Relaxed structures from a DFT study of the midpoint of the slip by 1/6[11-2] on (111) in a random fcc Cu0.75Zn0.25 alloy

They can include metastable forms and reference structures, such as a clean host or a free molecule. Learned potentials proposed many of the starting structures, and made any amorphous part.

The alloy (54 Cu and 18 Zn atoms), relaxed in r2SCAN with the slip held at 50% of its length:
72
Lattice="7.6951 -4.4428 0 0 8.8855 0 0.6413 0.3702 12.6183" pbc="T T T"
Zn 2.559 2.918 1.031
Zn 1.221 5.18 1.034
Cu 5.142 -1.475 1.062
Cu 7.676 -1.497 1.063
Cu 1.253 0.745 1.073
Cu 6.393 0.747 1.084
Cu 3.856 0.756 1.085
Cu 5.141 2.97 1.061
Cu 7.681 2.988 1.083
Cu 3.846 5.178 1.055
Cu 6.415 5.182 1.052
Zn 2.549 7.47 1.058
Cu 3.85 -0.73 3.143
Cu 6.446 -0.731 3.137
Cu 5.149 1.475 3.15
Zn 5.186 5.952 3.15
Cu 7.718 -2.96 3.155
Cu 2.56 1.463 3.157
Cu 7.677 1.492 3.162
Cu 1.278 3.692 3.154
Zn 3.873 3.679 3.156
Cu 6.434 3.708 3.151
Zn 2.545 5.94 3.19
Cu 1.268 8.173 3.177
Cu 6.423 -2.246 5.238
Cu 2.564 0 5.249
Zn 5.153 -0.048 5.202
Cu 7.705 -0.008 5.229
Cu 1.283 2.208 5.225
Cu 6.407 2.249 5.238
Zn 3.835 2.237 5.266
Cu 2.554 4.438 5.271
Cu 5.143 4.451 5.267
Cu 7.687 4.458 5.253
Zn 1.254 6.686 5.297
Cu 3.85 6.654 5.273
Cu 5.126 -1.497 7.345
Zn 7.72 -1.532 7.289
Cu 1.27 0.717 7.341
Zn 6.452 0.806 7.347
Cu 1.301 5.175 7.349
Cu 3.856 5.177 7.332
Cu 6.404 5.168 7.336
Zn 3.8 0.721 7.403
Cu 2.571 2.96 7.352
Cu 5.13 2.985 7.354
Cu 7.69 2.994 7.363
Cu 2.562 7.397 7.354
Cu 7.684 -2.99 9.435
Cu 5.123 1.491 9.441
Cu 7.712 1.5 9.446
Cu 3.869 3.689 9.423
Cu 6.408 3.702 9.427
Zn 2.586 5.947 9.425
Cu 5.138 5.882 9.41
Cu 1.273 8.164 9.437
Zn 6.378 -0.775 9.453
Cu 3.824 -0.738 9.461
Cu 2.551 1.474 9.464
Zn 1.316 3.676 9.477
Zn 4.493 -1.905 11.572
Cu 7.067 -1.87 11.603
Cu 0.659 0.389 11.591
Cu 3.197 0.394 11.592
Zn 5.754 0.399 11.624
Cu 1.912 2.57 11.606
Cu 4.486 2.605 11.575
Zn 7.087 2.641 11.59
Cu 0.622 4.801 11.593
Cu 3.199 4.782 11.573
Cu 5.78 4.809 11.584
Cu 1.925 7.05 11.578

The alloy (54 Cu and 18 Zn atoms), relaxed in r2SCAN with the slip held at 50% of its length:
72
Lattice="7.6943 -4.4423 0 0 8.8846 0 -0.6412 0.3702 12.6153" pbc="T T T"
Cu 5.769 -3.317 1.21
Cu 1.909 -1.098 1.213
Zn 4.461 -1.106 1.192
Cu 7.073 -1.146 1.224
Cu 0.639 1.112 1.205
Cu 3.166 1.121 1.173
Cu 5.767 1.11 1.193
Cu 1.916 3.311 1.204
Cu 4.47 3.338 1.172
Zn 7.056 3.356 1.16
Cu 0.651 5.543 1.215
Zn 3.175 5.532 1.213
Zn 4.425 1.877 3.23
Cu 7.06 -2.627 3.3
Cu 0.656 -0.355 3.301
Cu 3.187 -0.365 3.296
Zn 5.798 -0.436 3.285
Cu 1.893 1.847 3.284
Zn 7.126 1.858 3.273
Cu 0.667 4.054 3.295
Cu 3.195 4.078 3.296
Cu 5.767 4.08 3.276
Cu 1.949 6.306 3.312
Cu 4.489 6.271 3.309
Cu 7.059 -4.053 5.38
Cu 5.772 -1.874 5.403
Zn 4.426 0.331 5.429
Cu 1.898 0.371 5.386
Cu 0.643 2.562 5.363
Cu 3.2 2.582 5.361
Zn 5.794 2.645 5.39
Cu 1.953 4.814 5.367
Cu 4.488 4.825 5.374
Cu 0.665 7.048 5.398
Cu 3.2 7.026 5.374
Zn 7.124 0.33 5.451
Zn 1.892 3.288 7.433
Cu 5.781 -3.326 7.48
Cu 1.93 -1.089 7.464
Cu 4.501 -1.104 7.503
Cu 7.037 -1.138 7.499
Cu 0.626 1.101 7.462
Cu 3.19 1.098 7.499
Cu 5.77 1.094 7.48
Zn 4.513 3.327 7.511
Cu 7.081 3.349 7.47
Cu 0.659 5.568 7.497
Zn 3.211 5.618 7.479
Cu 4.499 -2.574 9.575
Cu 7.04 -2.593 9.57
Cu 3.216 -0.373 9.556
Cu 5.767 -0.377 9.57
Zn 0.669 -0.334 9.569
Cu 1.934 1.849 9.585
Cu 4.47 1.857 9.564
Zn 7.024 1.871 9.554
Zn 0.655 4.041 9.59
Cu 3.203 4.082 9.573
Cu 5.777 4.093 9.573
Cu 1.934 6.308 9.591
Zn 4.447 0.392 11.625
Zn 4.496 4.822 11.64
Cu 3.194 7.035 11.647
Cu 7.068 -4.051 11.655
Cu 5.782 -1.851 11.663
Cu 1.907 0.368 11.667
Zn 7.068 0.357 11.737
Cu 0.65 2.569 11.682
Cu 3.187 2.6 11.653
Cu 5.759 2.595 11.655
Cu 1.93 4.807 11.672
Cu 0.641 7.043 11.68

The alloy (54 Cu and 18 Zn atoms), relaxed in r2SCAN with the slip held at 50% of its length:
72
Lattice="7.6943 -4.4423 0 0 8.8846 0 0 -0.7404 12.6199" pbc="T T T"
Cu 6.408 -3.7 1.141
Cu 2.56 -1.464 1.128
Zn 5.113 -1.468 1.114
Cu 1.273 0.745 1.122
Cu 3.804 0.76 1.085
Cu 6.403 0.76 1.106
Cu 0.015 2.94 1.137
Cu 2.544 2.935 1.122
Cu 5.11 2.944 1.125
Cu 1.31 5.18 1.111
Zn 0.003 7.419 1.124
Zn 3.815 5.147 1.172
Zn 5.072 0.785 3.21
Zn 0.06 5.195 3.224
Zn 6.438 -1.579 3.275
Cu 3.832 -1.489 3.291
Cu 0.019 0.705 3.28
Cu 2.55 0.74 3.258
Cu 1.307 2.941 3.279
Cu 3.831 2.99 3.274
Cu 6.408 2.983 3.274
Cu 2.57 5.188 3.311
Cu 5.127 5.155 3.305
Cu 1.303 7.418 3.292
Cu 1.286 1.448 5.348
Cu 3.841 1.477 5.34
Cu 6.414 -2.99 5.397
Zn 5.071 -0.774 5.406
Cu 2.539 -0.74 5.371
Zn 6.438 1.533 5.369
Zn 0.071 3.664 5.421
Cu 2.593 3.701 5.359
Cu 5.129 3.716 5.366
Cu 1.302 5.934 5.378
Cu 3.839 5.915 5.368
Cu 0.006 8.165 5.368
Cu 1.266 -0.01 7.45
Zn 2.537 2.177 7.416
Cu 5.141 -2.212 7.486
Cu 7.679 -2.247 7.478
Cu 3.831 -0.013 7.479
Cu 6.412 -0.016 7.46
Zn 5.154 2.216 7.49
Cu 6.424 4.45 7.476
Cu 1.298 4.456 7.476
Zn 3.854 4.506 7.468
Cu 0.027 6.681 7.451
Cu 2.567 6.684 7.45
Cu 3.853 -1.484 9.542
Cu 5.109 0.745 9.545
Zn 7.665 0.759 9.532
Cu 7.683 -3.701 9.562
Cu 6.406 -1.488 9.552
Cu 2.576 0.74 9.568
Zn 1.298 2.932 9.568
Cu 3.849 2.97 9.558
Cu 6.421 2.979 9.56
Cu 2.577 5.197 9.575
Cu 5.139 5.201 9.567
Zn 1.306 7.442 9.558
Cu 6.422 -2.963 11.649
Zn 5.08 -0.718 11.61
Cu 3.831 1.493 11.641
Cu 6.404 1.487 11.641
Zn 5.147 3.698 11.63
Cu 3.827 5.921 11.645
Cu 2.543 -0.738 11.653
Cu 1.29 1.463 11.664
Zn 0.02 3.688 11.71
Cu 2.578 3.7 11.656
Cu 1.287 5.932 11.655
Cu 0.007 8.163 11.659

The alloy (54 Cu and 18 Zn atoms), relaxed in r2SCAN with the slip held at 50% of its length:
72
Lattice="7.6943 -4.4423 0 0 8.8846 0 0.6412 0.3702 12.6147" pbc="T T T"
Zn 5.115 -1.482 1.111
Cu 7.712 -1.508 1.128
Cu 1.279 0.746 1.116
Cu 3.812 0.747 1.095
Cu 6.403 0.75 1.126
Cu 2.55 2.937 1.109
Cu 5.108 2.96 1.091
Zn 7.692 2.998 1.074
Cu 1.299 5.171 1.111
Zn 3.811 5.154 1.144
Cu 6.413 5.196 1.117
Cu 2.552 7.414 1.12
Cu 7.703 -2.986 3.22
Zn 6.436 -0.807 3.218
Cu 3.827 -0.741 3.21
Cu 2.534 1.479 3.189
Zn 5.063 1.496 3.171
Zn 7.773 1.495 3.167
Cu 1.307 3.692 3.192
Cu 3.833 3.696 3.212
Cu 6.399 3.704 3.185
Cu 2.6 5.939 3.23
Cu 5.13 5.892 3.218
Cu 1.302 8.172 3.219
Cu 4.469 -1.87 5.336
Cu 1.923 2.568 5.329
Cu 4.496 2.587 5.345
Zn 7.092 2.646 5.342
Cu 3.24 4.806 5.341
Cu 5.785 4.823 5.347
Cu 7.05 -1.872 5.386
Zn 5.693 0.326 5.415
Cu 0.651 0.397 5.363
Cu 3.165 0.374 5.351
Zn 0.709 4.775 5.392
Cu 1.951 7.046 5.363
Cu 3.211 -1.089 7.434
Cu 1.908 1.107 7.437
Cu 7.05 1.093 7.44
Zn 3.176 3.29 7.401
Zn 4.496 5.613 7.442
Cu 0.671 7.79 7.433
Cu 7.068 -3.324 7.459
Cu 5.779 -1.11 7.474
Cu 4.467 1.099 7.471
Cu 0.624 3.311 7.461
Zn 5.804 3.323 7.474
Cu 1.937 5.567 7.455
Cu 5.78 -2.574 9.547
Cu 4.497 -0.373 9.532
Cu 7.046 -0.376 9.535
Zn 1.95 -0.333 9.539
Cu 0.629 1.853 9.541
Cu 5.75 1.855 9.531
Zn 1.939 4.043 9.55
Cu 4.489 4.078 9.536
Cu 7.063 4.09 9.539
Zn 0.611 6.312 9.511
Cu 3.215 1.851 9.557
Cu 3.219 6.306 9.55
Cu 4.47 -1.852 11.624
Cu 7.064 -1.847 11.63
Cu 0.648 0.397 11.631
Cu 3.186 0.37 11.644
Zn 5.725 0.394 11.606
Cu 4.467 2.597 11.628
Cu 7.044 2.594 11.624
Cu 3.217 4.808 11.635
Zn 5.787 4.812 11.599
Cu 1.934 7.038 11.633
Cu 1.929 2.572 11.651
Zn 0.66 4.801 11.695

The alloy (54 Cu and 18 Zn atoms), relaxed in r2SCAN with the slip held at 50% of its length:
72
Lattice="7.6943 -4.4423 0 0 8.8846 0 -0.6412 0.3702 12.6163" pbc="T T T"
Cu 6.411 -3.696 1.098
Cu 2.56 -1.47 1.102
Zn 5.118 -1.482 1.093
Cu 1.283 0.743 1.091
Cu 3.814 0.749 1.077
Cu 6.401 0.752 1.118
Cu 0.02 2.929 1.108
Cu 2.549 2.94 1.088
Cu 5.106 2.967 1.072
Cu 1.292 5.173 1.106
Zn 3.807 5.159 1.125
Zn -0.002 7.433 1.063
Zn 6.441 -0.805 3.197
Cu 1.301 -0.728 3.19
Cu 3.834 -0.737 3.196
Cu 0.01 1.441 3.18
Cu 2.538 1.474 3.164
Zn 5.063 1.512 3.152
Cu 1.306 3.685 3.183
Cu 3.832 3.707 3.191
Cu 6.405 3.707 3.182
Zn 0.069 5.935 3.19
Cu 2.588 5.94 3.214
Cu 5.132 5.901 3.202
Cu 1.297 2.178 5.23
Cu 3.859 -2.222 5.273
Cu 6.433 -2.249 5.295
Cu 0.004 0.006 5.266
Cu 2.534 -0.003 5.274
Zn 5.065 -0.032 5.344
Cu 3.819 2.219 5.265
Zn 6.41 2.278 5.332
Cu 2.603 4.448 5.254
Cu 5.129 4.468 5.264
Cu 1.3 6.679 5.304
Zn 0.077 4.394 5.358
Cu 5.772 -3.323 7.437
Cu 1.925 -1.081 7.432
Cu 0.63 1.117 7.4
Cu 3.212 1.087 7.43
Zn 1.908 3.282 7.371
Zn 4.545 3.311 7.422
Cu 7.092 3.368 7.439
Zn 3.195 5.608 7.422
Cu 4.479 -1.114 7.477
Cu 7.013 -1.129 7.466
Cu 5.778 1.084 7.451
Cu 0.64 5.577 7.461
Cu 4.493 -2.575 9.53
Cu 7.037 -2.595 9.523
Cu 3.212 -0.367 9.521
Cu 5.762 -0.377 9.539
Zn 0.668 -0.325 9.528
Cu 1.939 1.849 9.523
Cu 4.471 1.857 9.51
Zn 7.026 1.874 9.514
Zn 0.659 4.038 9.531
Cu 3.21 4.074 9.506
Cu 5.775 4.088 9.516
Cu 1.938 6.308 9.54
Cu 7.056 -4.049 11.615
Cu 5.781 -1.852 11.614
Cu 1.904 0.374 11.625
Zn 4.443 0.396 11.592
Cu 0.647 2.572 11.626
Cu 3.186 2.598 11.603
Cu 5.761 2.593 11.615
Cu 1.934 4.809 11.617
Zn 4.502 4.81 11.575
Cu 0.654 7.039 11.625
Cu 3.188 7.035 11.609
Zn 7.073 0.359 11.689

The alloy (54 Cu and 18 Zn atoms), relaxed in r2SCAN with the slip held at 50% of its length:
72
Lattice="7.6943 -4.4423 0 0 8.8846 0 0 -0.7404 12.6182" pbc="T T T"
Zn 7.691 2.993 1.034
Cu 6.415 -3.692 1.085
Cu 2.554 -1.474 1.081
Zn 5.116 -1.483 1.071
Cu 1.281 0.744 1.083
Cu 3.809 0.747 1.06
Cu 6.398 0.751 1.087
Cu 0.022 2.932 1.091
Cu 2.553 2.94 1.087
Cu 5.109 2.967 1.055
Cu 1.292 5.172 1.085
Zn 3.812 5.158 1.113
Zn 5.063 1.508 3.123
Cu 5.132 -2.985 3.196
Zn 6.439 -0.805 3.168
Cu 1.295 -0.726 3.174
Cu 3.828 -0.739 3.173
Cu 0.01 1.448 3.179
Cu 2.534 1.477 3.166
Cu 1.308 3.684 3.174
Cu 3.838 3.708 3.187
Cu 6.408 3.712 3.163
Zn 0.074 5.931 3.154
Cu 2.588 5.934 3.194
Cu 3.841 -2.226 5.252
Cu 6.415 -2.244 5.282
Cu 0.007 0.018 5.262
Cu 2.536 0.001 5.259
Zn 5.067 -0.041 5.315
Cu 1.286 2.19 5.25
Cu 3.841 2.214 5.25
Zn 6.434 2.276 5.276
Zn 0.073 4.396 5.333
Cu 2.596 4.446 5.25
Cu 5.13 4.455 5.267
Cu 1.303 6.68 5.271
Cu 2.573 -1.448 7.331
Cu 6.412 0.724 7.346
Zn 2.536 2.933 7.316
Cu 6.423 -3.705 7.358
Cu 5.149 -1.476 7.384
Cu 7.685 -1.517 7.389
Cu 1.271 0.716 7.353
Cu 3.826 0.727 7.374
Zn 5.145 2.946 7.406
Cu 1.304 5.213 7.363
Zn 3.851 5.259 7.363
Cu 0.017 7.414 7.356
Cu 7.682 -3.69 9.504
Cu 3.847 -1.475 9.49
Cu 6.403 -1.481 9.52
Cu 2.577 0.736 9.527
Cu 5.116 0.761 9.483
Zn 7.669 0.759 9.48
Zn 1.297 2.916 9.533
Cu 3.841 2.957 9.523
Cu 6.427 2.98 9.517
Cu 2.576 5.177 9.533
Cu 5.137 5.206 9.507
Zn 1.31 7.446 9.499
Cu 6.423 -2.961 11.6
Cu 2.543 -0.743 11.613
Zn 5.079 -0.713 11.564
Cu 1.292 1.459 11.626
Cu 3.828 1.485 11.602
Cu 6.4 1.482 11.592
Cu 2.575 3.698 11.618
Zn 5.146 3.706 11.564
Cu 1.29 5.926 11.599
Cu 3.832 5.925 11.591
Cu 0.009 8.171 11.593
Zn 0.018 3.691 11.667

The alloy (54 Cu and 18 Zn atoms), relaxed in r2SCAN with the slip held at 50% of its length:
72
Lattice="7.6943 -4.4423 0 0 8.8846 0 0.6412 0.3702 12.6164" pbc="T T T"
Zn 5.113 -1.485 1.045
Cu 3.808 0.746 1.037
Cu 5.108 2.967 1.034
Zn 7.689 2.994 1.028
Cu 7.715 -1.51 1.074
Cu 1.284 0.743 1.072
Cu 6.398 0.747 1.069
Cu 2.556 2.94 1.072
Cu 1.297 5.171 1.085
Zn 3.81 5.159 1.094
Cu 6.412 5.197 1.067
Cu 2.557 7.414 1.076
Zn 6.442 -0.807 3.149
Cu 2.537 1.473 3.149
Zn 5.065 1.511 3.1
Zn 7.766 1.49 3.142
Cu 6.406 3.714 3.143
Cu 7.704 -2.997 3.16
Cu 3.831 -0.737 3.159
Cu 1.307 3.68 3.159
Cu 3.834 3.709 3.167
Cu 2.588 5.935 3.187
Cu 5.129 5.904 3.173
Cu 1.298 8.157 3.167
Cu 1.286 2.189 5.23
Cu 3.839 2.212 5.228
Cu 2.592 4.441 5.238
Cu 5.128 4.458 5.238
Cu 7.701 4.461 5.244
Cu 3.839 6.658 5.244
Cu 6.414 -2.242 5.261
Cu 2.539 -0.002 5.254
Zn 5.069 -0.037 5.293
Zn 7.769 -0.039 5.32
Zn 6.436 2.276 5.259
Cu 1.305 6.675 5.27
Cu 1.268 0.729 7.331
Cu 6.412 0.725 7.338
Zn 2.533 2.921 7.307
Cu 7.726 2.98 7.341
Zn 3.852 5.245 7.344
Cu 6.422 5.188 7.335
Cu 2.571 7.428 7.342
Cu 5.139 -1.475 7.358
Cu 7.677 -1.51 7.358
Cu 3.829 0.73 7.365
Zn 5.15 2.956 7.367
Cu 1.307 5.197 7.374
Cu 7.677 -2.976 9.427
Cu 6.393 -0.759 9.413
Cu 3.871 -0.728 9.437
Cu 5.105 1.489 9.419
Zn 7.662 1.49 9.41
Cu 3.848 3.72 9.442
Cu 6.416 3.707 9.419
Cu 5.138 5.937 9.426
Cu 2.578 1.496 9.454
Zn 1.279 3.666 9.463
Cu 2.591 5.947 9.468
Zn 1.323 8.187 9.458
Zn 5.712 0.38 11.545
Zn 5.789 4.815 11.542
Cu 4.459 -1.868 11.566
Cu 7.067 -1.836 11.573
Cu 0.648 0.408 11.594
Cu 3.168 0.362 11.587
Cu 1.937 2.579 11.617
Cu 4.464 2.585 11.575
Cu 7.044 2.595 11.579
Cu 3.218 4.798 11.599
Cu 1.941 7.041 11.61
Zn 0.683 4.826 11.661
